Relaxed structures: amorphous In57Si28Sn15 oxide

A learned potential made each cell by melting and quenching, and DFT then relaxed it at 0 K.

A cell of the glass, with its volume free (In20O62Si10Sn6), relaxed in r2SCAN+rVV10:
98
Lattice="10.7568 0 0 0 10.7568 0 0 0 10.7568" pbc="T T T"
In 7.881 1.936 0.004
O 2.536 5.06 0.098
Si 0.96 8.396 0.174
O 4.165 0.528 0.49
O 1.566 2.181 0.503
O 1.745 9.767 0.518
O 7.279 6.48 0.651
Si 4.63 2.067 0.846
O 8.299 8.932 0.824
In 6.244 8.258 1.085
O 10.045 5.172 1.309
O 6.169 2.091 1.375
O 0.471 7.46 1.41
O 4.102 7.756 1.518
In 9.075 7.021 1.607
In 1.339 5.338 1.727
O 8.6 2.445 1.89
O 3.76 2.797 2
In 3.529 9.916 2.01
O 10.749 0.566 2.154
O 5.684 9.826 2.36
In 1.689 1.829 2.532
Sn 9.518 3.91 2.763
O 0.723 3.61 2.909
O 2.97 5.434 2.978
O 8.304 5.539 3.207
O 5.587 5.981 3.187
O 2.257 8.411 3.216
O 7.377 7.874 3.279
In 7.177 1.834 3.373
In 4.573 4.085 3.38
O 8.28 10.732 3.421
Si 9.936 10.664 3.365
O 3.025 0.589 3.53
Sn 3.872 7.125 3.477
O 10.283 9.033 3.485
Si 7.046 6.362 3.827
Si 0.866 8.295 4.049
O 0.43 6.707 4.203
Sn 6.549 9.569 4.193
O 6.329 3.492 4.317
O 8.93 3.068 4.531
O 4.704 8.623 4.646
O 10.586 0.532 4.735
O 5.976 0.671 4.779
O 3.521 3.377 5.051
In 4.044 1.333 5.374
O 0.657 4.345 5.421
O 6.897 6.284 5.439
O 3.432 6.443 5.41
O 1.242 8.902 5.506
Si 0.069 5.883 5.593
In 7.687 4.22 5.897
O 9.258 5.873 5.856
O 7.552 9.188 5.937
In 10.331 2.332 5.953
Sn 2.534 4.771 6.082
In 3.18 8.507 6.211
In 10.296 10.001 6.442
O 1.515 1.929 6.547
O 3.101 10.633 6.644
O 9.028 0.84 6.849
O 1.139 6.316 6.78
Sn 8.065 7.4 6.864
O 9.923 8.124 7.023
O 4.839 1.997 7.337
O 9.288 3.595 7.276
Si 1.962 0.711 7.504
In 7.331 0.055 7.591
O 6.639 4.379 7.659
O 6.379 7.298 7.929
O 5.414 9.875 7.858
O 3.03 4.303 7.957
O 3.79 7.795 8.027
O 0.798 10.478 8.069
Sn 4.937 3.733 8.362
Si 5.275 8.345 8.422
O 8.773 6.382 8.511
In 0.062 6.864 8.538
Si 9.791 3.678 8.822
O 2.58 1.252 8.916
O 8.061 9.282 8.858
In 4.614 0.683 9.085
O 10.752 2.382 9.09
O 0.182 4.833 9.105
O 6.683 1.133 9.29
In 7.203 5.588 9.522
O 5.14 5.323 9.641
In 1.871 3.486 9.661
O 8.483 3.744 9.83
O 1.716 7.496 9.803
O 5.153 8.364 10.045
O 10.352 8.721 10.038
O 4.482 2.752 10.109
In 0.648 0.658 10.245
In 3.665 6.692 10.231
Si 8.899 9.526 10.187
O 9.306 0.338 10.398

A cell of the glass, with its volume free (In22O65Si10Sn6), relaxed in r2SCAN+rVV10:
103
Lattice="11.008 0 0 0 11.008 0 0 0 11.008" pbc="T T T"
O 2.485 10.044 0.016
In 9.465 1.863 0.149
O 1.587 2.272 0.228
Sn 0.39 6.491 0.451
Sn 6.648 10.421 0.544
O 4.505 5.73 0.632
O 8.429 3.762 0.813
Si 1.601 3.699 0.938
O 7.509 1.235 0.987
In 1.164 0.387 1.066
O 0.168 4.441 1.3
O 9.523 6.491 1.361
O 6.907 6.561 1.415
O 5.633 3.279 1.622
In 3.241 7.153 1.576
O 8.05 9.463 1.648
O 10.434 1.356 1.853
O 5.271 10.467 2.035
Sn 5.67 5.171 2.249
O 1.249 6.936 2.183
O 0.263 9.872 2.175
O 2.442 3.633 2.371
O 2.808 0.535 2.479
Sn 8.284 7.7 2.49
In 9.58 4.361 2.563
O 3.175 8.84 2.748
Si 3.865 10.318 2.82
In 7.101 2.324 2.855
In 9.558 10.809 2.974
O 3.84 5.724 3.189
O 7.087 4.564 3.483
O 9.02 2.746 3.632
In 0.923 8.582 3.553
Si 2.738 4.546 3.711
O 7.766 0.475 3.772
O 9.493 8.751 3.865
O 7.332 7.23 4.163
In 3.182 1.657 4.272
O 5.45 2.047 4.274
O 1.285 4.921 4.326
O 9.726 5.548 4.332
O 4.116 10.69 4.417
O 3.496 3.649 4.806
In 6.102 0.123 4.866
O 10.173 0.314 5.096
O 0.651 7.277 5.119
Sn 7.663 5.54 5.224
Si 0.153 5.738 5.18
O 1.302 9.784 5.326
O 1.586 1.436 5.518
In 8.907 1.982 5.549
O 6.339 9.231 5.593
In 8.456 8.701 5.693
Si 0.63 0.182 5.842
O 5.667 5.322 5.84
In 5.735 3.216 5.997
O 7.79 3.758 6.079
O 3.817 8.347 6.2
O 7.044 1.243 6.423
O 8.361 6.824 6.624
O 10.841 5.297 6.711
Si 5.208 8.962 6.738
In 1.654 8.31 6.809
In 4.311 6.312 6.949
O 2.278 6.322 7.128
O 9.877 2.415 7.334
O 0.39 0.036 7.47
O 8.299 9.705 7.541
O 10.65 8.196 7.635
O 4.779 2.61 7.678
O 5.769 7.734 7.687
O 5.183 10.301 7.689
Sn 9.751 6.413 8.033
In 7.057 0.456 8.311
O 2.168 3.311 8.296
Si 9.203 3.19 8.578
Si 3.578 2.576 8.724
O 8.711 4.733 8.655
O 2.351 9.101 8.692
In 0.81 1.666 8.784
In 1.858 5.279 8.837
In 10.056 9.809 8.912
O 2.961 1.097 8.999
O 4.031 5.668 8.965
In 7.065 8.479 9.095
O 7.974 2.244 9.242
In 4.038 10.397 9.509
O 0.025 5.931 9.572
O 8.559 7.2 9.581
O 10.424 3.059 9.679
O 7.996 10.268 9.934
O 10.765 0.38 10.141
O 5.685 0.737 10.069
O 4.189 3.32 10.113
O 6.29 4.69 10.105
Si 4.68 4.926 10.212
Si 1.759 8.829 10.191
O 0.164 8.604 10.427
O 5.53 9.064 10.464
In 6.361 2.629 10.746
O 2.314 7.389 10.727
In 8.112 5.551 10.777
O 2.102 4.906 10.967

A cell of the glass, with its volume free (In20O62Si11Sn5), relaxed in r2SCAN+rVV10:
98
Lattice="10.85 0 0 0 10.85 0 0 0 10.85" pbc="T T T"
O 2.913 6.878 0.023
In 3.89 4.182 0.064
O 7.417 8.938 0.141
O 5.03 0.549 0.21
O 0.152 6.417 0.167
In 9.044 1.934 0.3
O 1.899 3.916 0.524
In 2.934 0.386 0.64
O 5.442 5.479 0.638
Si 5.714 1.966 0.711
O 8.086 5.655 0.771
Si 2.609 8.261 0.794
O 3.94 9.131 1.13
O 10.187 3.421 1.276
O 9.06 10.683 1.259
O 7.178 1.789 1.4
O 4.582 2.696 1.659
Si 0.435 6.729 1.781
O 1.701 7.749 2.037
O 2.038 1.418 2.125
O 9.908 7.514 2.134
Si 5.703 5.713 2.239
Sn 1.142 3.329 2.293
In 9.041 4.814 2.342
O 0.475 5.327 2.615
O 5.816 7.224 2.81
In 7.697 10.823 2.792
O 6.725 4.588 2.925
O 4.283 5.234 3.046
O 5.696 10.594 3.014
O 0.128 2.27 3.732
In 4.724 3.255 3.724
O 2.443 3.439 3.936
O 8.503 5.883 3.995
O 8.07 9.087 3.982
O 8.731 3.489 4.052
O 3.226 9.941 4.109
In 1.976 1.028 4.191
In 9.549 7.611 4.217
O 8.747 0.839 4.296
Si 4.695 10.666 4.254
O 4.205 1.359 4.504
Si 9.565 2.19 4.552
In 4.722 6.713 4.552
Si 7.521 4.648 4.676
O 0.615 7.256 4.916
O 0.629 10.506 4.933
O 6.435 3.276 5.025
O 6.345 5.74 5.401
In 1.822 8.883 5.436
Si 2.378 3.697 5.614
O 5.457 10.037 5.62
Sn 7.377 9.172 5.807
O 3.969 4.068 5.876
O 3.544 7.651 5.91
O 2.085 2.137 6.131
O 1.311 4.722 6.133
O 9.939 2.102 6.153
O 8.678 7.637 6.239
O 8.346 4.733 6.262
In 10.197 10.816 6.517
Sn 5.724 3.491 6.886
In 0.45 6.456 6.88
O 6.206 7.923 6.855
O 0.173 8.785 7.044
O 8.176 10.508 6.992
Sn 7.433 6.31 7.178
Sn 4.506 8.834 7.304
O 2.833 9.92 7.273
In 3.084 1.091 7.588
O 4.96 1.796 7.586
O 7.439 2.611 7.643
In 9.401 3.5 7.647
O 6.06 5.022 8.086
In 6.796 0.78 8.195
O 0.54 0.34 8.256
O 10.25 5.398 8.296
O 1.834 7.204 8.449
O 5.487 10.064 8.612
O 0.461 2.924 8.741
In 0.829 9.121 8.932
O 4.359 7.73 9.014
O 3.381 5.067 9.104
O 7.777 6.615 9.115
Si 3.133 6.638 9.261
Si 0.82 1.493 9.391
O 2.476 1.359 9.615
O 8.151 0.433 9.785
O 8.861 3.581 9.802
In 7.038 4.751 10.015
O 9.782 9.058 10.019
In 0.118 4.498 10.126
O 5.745 3.007 10.28
In 5.437 9.248 10.532
In 8.965 7.232 10.705
O 1.859 9.415 10.715
Si 8.633 10.017 10.689
O 0.103 1.157 10.758

A cell of the glass, with its volume free (In22O65Si10Sn6), relaxed in r2SCAN+rVV10:
103
Lattice="11.064 0 0 0 11.064 0 0 0 11.064" pbc="T T T"
O 6.521 5.047 0.101
O 1.189 4.613 0.213
O 0.81 9.544 0.28
O 6.001 10.41 0.285
O 0.943 1.164 0.666
O 6.378 2.211 0.776
Sn 7.776 3.599 0.758
O 9.61 4.444 0.789
O 10.132 7.512 0.812
In 4.584 1.307 0.867
In 0.042 2.963 0.855
O 2.906 7.062 0.884
Sn 2.927 4.935 1.116
O 3.315 10.7 1.304
In 7.555 0.5 1.404
In 0.982 7.59 1.5
O 3.185 2.882 1.818
O 6.153 7.856 1.789
O 8.871 2.142 1.887
In 4.938 9.486 1.946
O 8.969 9.998 1.877
In 1.412 10.89 2.207
O 7.453 4.842 2.483
O 5.888 0.168 2.632
O 4.294 5.268 2.674
O 1.405 5.713 2.774
Sn 6.007 6.287 2.868
O 0.141 3.324 3.001
O 1.334 8.945 2.955
O 10.809 0.186 3.424
Si 3.381 2.558 3.435
O 9.914 5.733 3.357
Si 9.505 10.205 3.406
Si 0.256 4.862 3.574
O 2.621 1.038 3.768
O 4.911 2.404 3.796
Si 8.466 5.133 3.758
In 9.706 2.019 3.862
O 4.103 9.604 3.905
O 8.409 0.2 4.068
O 9.761 8.893 4.278
O 2.659 3.629 4.407
O 7.414 6.143 4.524
O 5.034 7.167 4.46
In 5.59 0.626 4.591
O 8.715 3.787 4.608
Si 3.932 8.318 4.823
In 0.644 8.462 4.816
In 3.635 5.457 4.853
O 2.583 7.42 4.955
O 0.329 4.74 5.209
Si 2.482 0.422 5.328
O 1.896 10.006 5.63
O 6.542 10.02 5.616
O 3.945 0.578 6.037
O 1.355 1.4 5.958
O 6.811 1.66 5.987
O 9.807 1.755 6.053
O 5.282 4.927 6.099
In 8.291 0.107 6.181
In 1.689 3.388 6.383
O 4.31 8.745 6.418
In 9.68 4.003 6.524
O 2.722 5.177 6.736
Sn 6.92 5.893 6.663
O 8.931 6.29 6.804
O 0.433 7.884 6.804
Si 5.857 9.207 6.829
O 9.721 9.927 7.036
O 7.726 3.893 7.223
O 6.761 7.913 7.199
In 0.054 0.506 7.349
Si 6.988 2.449 7.397
In 1.06 6.028 7.701
In 2.441 8.971 7.67
O 0.196 4.124 7.805
Sn 9.551 7.968 7.785
O 2.992 2.777 7.868
In 4.146 1.076 8.122
In 4.262 4.382 8.124
O 5.703 10.223 8.102
O 7.956 1.288 8.154
O 5.631 2.599 8.233
O 1.796 10.823 8.289
O 2.711 7.069 8.431
O 5.983 5.532 8.507
O 10.458 1.26 9.106
O 10.835 6.998 9.061
O 8.673 8.928 9.354
Si 8.918 1.408 9.529
O 8.196 6.327 9.566
O 3.474 9.206 9.688
In 6.675 9.397 9.769
Si 6.667 6.039 9.912
O 3.701 1.152 10.091
O 8.545 2.853 10.097
Sn 3.727 7.279 10.124
O 5.787 7.463 10.131
O 3.833 5.218 10.282
In 2.159 10.859 10.403
O 8.57 0.184 10.565
In 9.97 5.929 10.569
In 9.827 9.466 11.063
